Relaxed surfaces of CuGa3Co4Ni4O16 (P-4m2)

Miller indices refer to the conventional cell with roughly a = 5.8 Å, c = 8.1 Å. A slab's termination, or an adsorbate's site, needn't be the most stable one. Unless it was free, the lattice is the bulk crystal's, which may come from another functional.

A (001) slab (8 Co, 2 Cu, 6 Ga, 8 Ni and 32 O atoms, net moment 0.5 μB), relaxed in r2SCAN with the first 28 atoms held:
56
Lattice="5.7617 0 0 0 5.7617 0 0 0 29.3486" pbc="T T F"
Cu 0 0 6.335
O 1.719 0 6.707
O 4.043 0 6.707
O 1.616 2.881 6.741
O 4.146 2.881 6.741
Co 2.881 1.48 6.853
Co 2.881 4.282 6.853
Ga 0 2.881 7.733
O 2.881 1.382 8.744
O 2.881 4.379 8.744
Ni 1.442 0 8.83
Ni 4.32 0 8.83
O 0 1.376 8.826
O 0 4.386 8.826
Ga 2.881 2.881 9.851
O 1.368 0 10.861
O 4.394 0 10.861
Ni 0 1.441 10.878
Ni 0 4.32 10.878
O 1.385 2.881 10.977
O 4.377 2.881 10.977
Ga 2.881 0 11.905
O 0 1.657 12.887
Co 1.425 2.881 12.895
Co 4.337 2.881 12.895
O 0 4.105 12.887
O 2.881 1.578 12.967
O 2.881 4.183 12.967
Cu 0 0 13.878
O 1.57 2.881 14.803
O 4.192 2.881 14.803
O 1.654 0 14.877
O 4.108 0 14.877
Co 2.881 1.423 14.864
Co 2.881 4.339 14.864
Ga 0 2.881 15.884
O 2.881 1.382 16.765
O 2.881 4.38 16.765
Ni 1.449 0 16.897
Ni 4.313 0 16.897
O 0 1.372 16.954
O 0 4.389 16.954
Ga 2.881 2.881 17.848
O 1.366 0 18.937
O 4.395 0 18.937
Ni 0 1.422 18.929
O 1.361 2.881 18.92
O 4.401 2.881 18.92
Ni 0 4.34 18.929
Ga 2.881 0 20.066
O 0 1.684 20.802
Co 1.432 2.881 20.809
Co 4.33 2.881 20.809
O 0 4.078 20.802
O 2.881 1.646 20.944
O 2.881 4.116 20.944

A (001) slab (8 Co, 2 Cu, 6 Ga, 8 Ni and 32 O atoms, net moment 0.4 μB), relaxed in r2SCAN with the first 28 atoms held:
56
Lattice="5.7617 0 0 0 5.7617 0 0 0 29.3486" pbc="T T F"
O 2.881 1.645 5.914
O 2.881 4.117 5.914
O 0 1.689 6.027
Co 1.427 2.881 6.036
Co 4.335 2.881 6.036
O 0 4.073 6.027
Ga 2.881 0 6.793
O 1.363 0 7.925
O 4.398 0 7.925
Ni 0 1.419 7.926
O 1.353 2.881 7.927
O 4.409 2.881 7.927
Ni 0 4.342 7.926
Ga 2.881 2.881 8.983
O 0 1.368 9.947
O 0 4.394 9.947
Ni 1.441 0 9.964
Ni 4.32 0 9.964
O 2.881 1.385 10.063
O 2.881 4.377 10.063
Ga 0 2.881 10.992
O 1.657 0 11.973
O 4.105 0 11.973
Co 2.881 1.425 11.981
Co 2.881 4.337 11.981
O 1.578 2.881 12.054
O 4.183 2.881 12.054
Cu 0 0 12.967
O 2.881 1.578 13.882
O 2.881 4.184 13.882
O 0 1.656 13.967
Co 1.424 2.881 13.955
Co 4.338 2.881 13.955
O 0 4.106 13.967
Ga 2.881 0 14.944
O 1.385 2.881 15.867
O 4.377 2.881 15.867
O 1.371 0 15.994
O 4.391 0 15.994
Ni 0 1.443 15.982
Ni 0 4.319 15.982
Ga 2.881 2.881 16.975
Ni 1.444 0 18.019
Ni 4.318 0 18.019
O 0 1.375 18.027
O 0 4.387 18.027
O 2.881 1.387 18.098
O 2.881 4.375 18.098
Ga 0 2.881 19.118
Co 2.881 1.481 19.99
Co 2.881 4.281 19.99
O 1.719 0 20.137
O 4.043 0 20.137
O 1.616 2.881 20.108
O 4.146 2.881 20.108
Cu 0 0 20.512

A (001) slab with OH added as an adsorbate (16 Co, 4 Cu, 12 Ga, 1 H, 16 Ni and 65 O atoms, net moment 1.7 μB), relaxed in r2SCAN with the first 56 atoms held:
114
Lattice="5.7617 5.7617 0 -5.7617 5.7617 0 0 0 29.3486" pbc="T T F"
O -2.881 4.117 5.914
O 2.881 4.117 5.914
O -2.881 7.406 5.914
O 2.881 7.406 5.914
O 0 1.689 6.027
Co -1.427 2.881 6.036
Co 1.427 2.881 6.036
O 0 4.073 6.027
O 0 7.451 6.027
Co -1.427 8.643 6.036
Co 1.427 8.643 6.036
O 0 9.834 6.027
Ga -2.881 5.762 6.793
Ga 2.881 5.762 6.793
Ni 0 1.419 7.926
O -1.353 2.881 7.927
O 1.353 2.881 7.927
Ni 0 4.342 7.926
O -4.398 5.762 7.925
O -1.363 5.762 7.925
O 1.363 5.762 7.925
O 4.398 5.762 7.925
Ni 0 7.181 7.926
O -1.353 8.643 7.927
O 1.353 8.643 7.927
Ni 0 10.104 7.926
Ga -2.881 2.881 8.983
Ga 2.881 2.881 8.983
O 0 1.368 9.947
O 0 4.394 9.947
O 0 7.13 9.947
O 0 10.156 9.947
Ni -4.32 5.762 9.964
Ni -1.441 5.762 9.964
Ni 1.441 5.762 9.964
Ni 4.32 5.762 9.964
O -2.881 4.377 10.063
O 2.881 4.377 10.063
O -2.881 7.147 10.063
O 2.881 7.147 10.063
Ga 0 2.881 10.992
Ga 0 8.643 10.992
Co -2.881 4.337 11.981
Co 2.881 4.337 11.981
O -4.105 5.762 11.973
O -1.657 5.762 11.973
O 1.657 5.762 11.973
O 4.105 5.762 11.973
Co -2.881 7.186 11.981
Co 2.881 7.186 11.981
O -1.578 2.881 12.054
O 1.578 2.881 12.054
O -1.578 8.643 12.054
O 1.578 8.643 12.054
Cu 0 0 12.967
Cu 0 5.762 12.967
O -2.881 4.184 13.883
O 2.881 4.184 13.883
O -2.881 7.34 13.881
O 2.881 7.34 13.882
O 0.002 1.656 13.965
Co -1.422 2.881 13.953
Co 1.426 2.881 13.956
O 0.002 4.106 13.967
O -0.001 7.418 13.965
Co -1.425 8.642 13.956
Co 1.423 8.642 13.954
O -0.001 9.867 13.968
Ga -2.883 5.764 14.945
Ga 2.881 5.761 14.945
O -1.381 2.878 15.863
O 1.389 2.876 15.873
O -1.387 8.639 15.871
O 1.381 8.64 15.863
Ni 0.003 1.444 15.978
Ni 0.003 4.32 15.98
O -4.39 5.767 15.999
O -1.372 5.768 15.993
O 1.369 5.768 15.991
O 4.394 5.766 15.99
Ni -0.002 7.206 15.979
Ni -0.002 10.08 15.983
Ga -2.879 8.615 17
Ga 2.881 8.636 16.965
O -0.001 1.372 18.023
O -0.011 4.398 18.022
Ni -4.313 5.769 18.02
Ni -1.454 5.774 18.006
Ni 1.443 5.765 18.015
Ni 4.32 5.767 18.014
O -0.008 7.138 18.026
O 0.004 10.153 18.027
O -2.877 4.371 18.074
O 2.892 4.381 18.085
O -2.882 7.149 18.146
O 2.88 7.147 18.09
Ga 0 2.882 19.104
Ga -0.01 8.645 19.117
Co -2.887 4.271 19.962
Co 2.879 4.277 19.971
O -1.716 5.747 20.034
Co 2.878 7.238 19.984
O -1.619 2.877 20.092
O 1.628 2.892 20.061
O -4.063 5.737 20.056
O 1.708 5.763 20.129
O 4.043 5.76 20.139
Co -2.881 7.219 20.121
O 1.618 8.634 20.099
O -1.61 8.663 20.127
Cu -0.018 5.756 20.51
Cu 0.002 11.513 20.537
O -2.886 7.136 21.905
H -2.344 7.88 22.201

A (001) slab with O2H added as an adsorbate (16 Co, 4 Cu, 12 Ga, 1 H, 16 Ni and 66 O atoms, net moment 1.7 μB), relaxed in r2SCAN with the first 56 atoms held:
115
Lattice="5.7617 5.7617 0 -5.7617 5.7617 0 0 0 29.3486" pbc="T T F"
O -2.881 4.117 5.914
O 2.881 4.117 5.914
O -2.881 7.406 5.914
O 2.881 7.406 5.914
O 0 1.689 6.027
Co -1.427 2.881 6.036
Co 1.427 2.881 6.036
O 0 4.073 6.027
O 0 7.451 6.027
Co -1.427 8.643 6.036
Co 1.427 8.643 6.036
O 0 9.834 6.027
Ga -2.881 5.762 6.793
Ga 2.881 5.762 6.793
Ni 0 1.419 7.926
O -1.353 2.881 7.927
O 1.353 2.881 7.927
Ni 0 4.342 7.926
O -4.398 5.762 7.925
O -1.363 5.762 7.925
O 1.363 5.762 7.925
O 4.398 5.762 7.925
Ni 0 7.181 7.926
O -1.353 8.643 7.927
O 1.353 8.643 7.927
Ni 0 10.104 7.926
Ga -2.881 2.881 8.983
Ga 2.881 2.881 8.983
O 0 1.368 9.947
O 0 4.394 9.947
O 0 7.13 9.947
O 0 10.156 9.947
Ni -4.32 5.762 9.964
Ni -1.441 5.762 9.964
Ni 1.441 5.762 9.964
Ni 4.32 5.762 9.964
O -2.881 4.377 10.063
O 2.881 4.377 10.063
O -2.881 7.147 10.063
O 2.881 7.147 10.063
Ga 0 2.881 10.992
Ga 0 8.643 10.992
Co -2.881 4.337 11.981
Co 2.881 4.337 11.981
O -4.105 5.762 11.973
O -1.657 5.762 11.973
O 1.657 5.762 11.973
O 4.105 5.762 11.973
Co -2.881 7.186 11.981
Co 2.881 7.186 11.981
O -1.578 2.881 12.054
O 1.578 2.881 12.054
O -1.578 8.643 12.054
O 1.578 8.643 12.054
Cu 0 0 12.967
Cu 0 5.762 12.967
O -2.881 4.184 13.883
O 2.881 4.183 13.882
O -2.881 7.34 13.88
O 2.881 7.34 13.881
O 0.001 1.657 13.963
Co -1.423 2.881 13.953
Co 1.426 2.881 13.956
O 0.002 4.106 13.968
O -0.001 7.418 13.966
Co -1.425 8.642 13.957
Co 1.423 8.642 13.954
O -0.001 9.867 13.967
Ga -2.877 5.764 14.943
Ga 2.879 5.761 14.944
O -1.382 2.878 15.863
O 1.389 2.875 15.872
O -1.389 8.635 15.874
O 1.382 8.639 15.864
Ni 0.003 1.445 15.975
Ni 0.002 4.32 15.983
O -4.386 5.77 15.995
O -1.372 5.77 15.997
O 1.37 5.768 15.993
O 4.395 5.767 15.983
Ni -0.001 7.206 15.981
Ni 0 10.081 15.979
Ga -2.882 8.616 17
Ga 2.881 8.637 16.968
O 0.002 1.381 18.023
O -0.001 4.391 18.023
Ni -4.308 5.77 18.008
Ni -1.448 5.768 18.024
Ni 1.446 5.762 18.023
Ni 4.32 5.761 17.999
O 0.003 7.136 18.027
O 0.009 10.151 18.021
O -2.875 4.368 18.082
O 2.874 4.375 18.089
O 2.882 7.149 18.095
O -2.877 7.162 18.171
Ga -0.018 2.885 19.099
Ga 0.002 8.644 19.107
Co -2.88 4.275 19.974
Co 2.89 4.294 19.98
O -4.057 5.741 20.039
Co 2.881 7.246 19.988
O -1.617 2.879 20.114
O 1.58 2.902 20.14
O -1.706 5.748 20.084
O 4.055 5.765 20.082
Co -2.874 7.227 20.103
O 1.619 8.643 20.108
O -1.62 8.67 20.085
O 1.727 5.765 20.164
Cu 0.001 5.767 20.533
Cu 0.005 11.497 20.506
H 1.638 2.732 21.726
O -2.864 7.148 21.899
O 2.11 2.313 22.521

A (001) slab (16 Co, 4 Cu, 12 Ga, 16 Ni and 64 O atoms, net moment 0.7 μB), relaxed in r2SCAN with the first 56 atoms held:
112
Lattice="5.7617 5.7617 0 -5.7617 5.7617 0 0 0 29.3486" pbc="T T F"
O -2.881 4.117 5.914
O 2.881 4.117 5.914
O -2.881 7.406 5.914
O 2.881 7.406 5.914
O 0 1.689 6.027
Co -1.427 2.881 6.036
Co 1.427 2.881 6.036
O 0 4.073 6.027
O 0 7.451 6.027
Co -1.427 8.643 6.036
Co 1.427 8.643 6.036
O 0 9.834 6.027
Ga -2.881 5.762 6.793
Ga 2.881 5.762 6.793
Ni 0 1.419 7.926
O -1.353 2.881 7.927
O 1.353 2.881 7.927
Ni 0 4.342 7.926
O -4.398 5.762 7.925
O -1.363 5.762 7.925
O 1.363 5.762 7.925
O 4.398 5.762 7.925
Ni 0 7.181 7.926
O -1.353 8.643 7.927
O 1.353 8.643 7.927
Ni 0 10.104 7.926
Ga -2.881 2.881 8.983
Ga 2.881 2.881 8.983
O 0 1.368 9.947
O 0 4.394 9.947
O 0 7.13 9.947
O 0 10.156 9.947
Ni -4.32 5.762 9.964
Ni -1.441 5.762 9.964
Ni 1.441 5.762 9.964
Ni 4.32 5.762 9.964
O -2.881 4.377 10.063
O 2.881 4.377 10.063
O -2.881 7.147 10.063
O 2.881 7.147 10.063
Ga 0 2.881 10.992
Ga 0 8.643 10.992
Co -2.881 4.337 11.981
Co 2.881 4.337 11.981
O -4.105 5.762 11.973
O -1.657 5.762 11.973
O 1.657 5.762 11.973
O 4.105 5.762 11.973
Co -2.881 7.186 11.981
Co 2.881 7.186 11.981
O -1.578 2.881 12.054
O 1.578 2.881 12.054
O -1.578 8.643 12.054
O 1.578 8.643 12.054
Cu 0 0 12.967
Cu 0 5.762 12.967
O -2.881 4.184 13.882
O 2.881 4.184 13.882
O -2.881 7.34 13.882
O 2.881 7.34 13.882
O 0 1.656 13.966
Co -1.424 2.881 13.955
Co 1.424 2.881 13.955
O 0 4.106 13.968
O 0 7.417 13.967
Co -1.424 8.642 13.954
Co 1.424 8.642 13.955
O 0 9.867 13.966
Ga -2.879 5.762 14.945
Ga 2.879 5.762 14.944
O -1.384 2.88 15.867
O 1.384 2.88 15.867
O -1.383 8.642 15.866
O 1.384 8.642 15.867
Ni 0 1.444 15.98
Ni 0 4.319 15.984
O -4.393 5.762 15.99
O -1.371 5.762 15.996
O 1.371 5.762 15.995
O 4.393 5.762 15.989
Ni 0 7.204 15.984
Ni 0 10.079 15.98
Ga -2.88 2.881 16.977
Ga -2.88 8.642 16.976
O -0.001 1.379 18.031
O -0.001 4.385 18.032
Ni -4.319 5.761 18.009
Ni -1.446 5.762 18.025
Ni 1.445 5.761 18.024
Ni 4.318 5.761 18.009
O 0 7.137 18.03
O 0 10.142 18.03
O -2.881 4.375 18.097
O 2.882 4.373 18.097
O -2.882 7.151 18.099
O 2.883 7.15 18.097
Ga -0.002 2.881 19.123
Ga -0.002 8.64 19.121
Co -2.883 4.278 19.991
Co 2.88 4.277 19.99
Co -2.882 7.242 19.991
Co 2.88 7.243 19.991
O -1.62 2.88 20.121
O 1.618 2.878 20.12
O -4.051 5.761 20.099
O 1.722 5.76 20.138
O 4.046 5.76 20.105
O -1.62 8.64 20.118
O 1.617 8.642 20.118
O -1.727 5.761 20.158
Cu 0 5.76 20.511
Cu 5.76 5.761 20.506
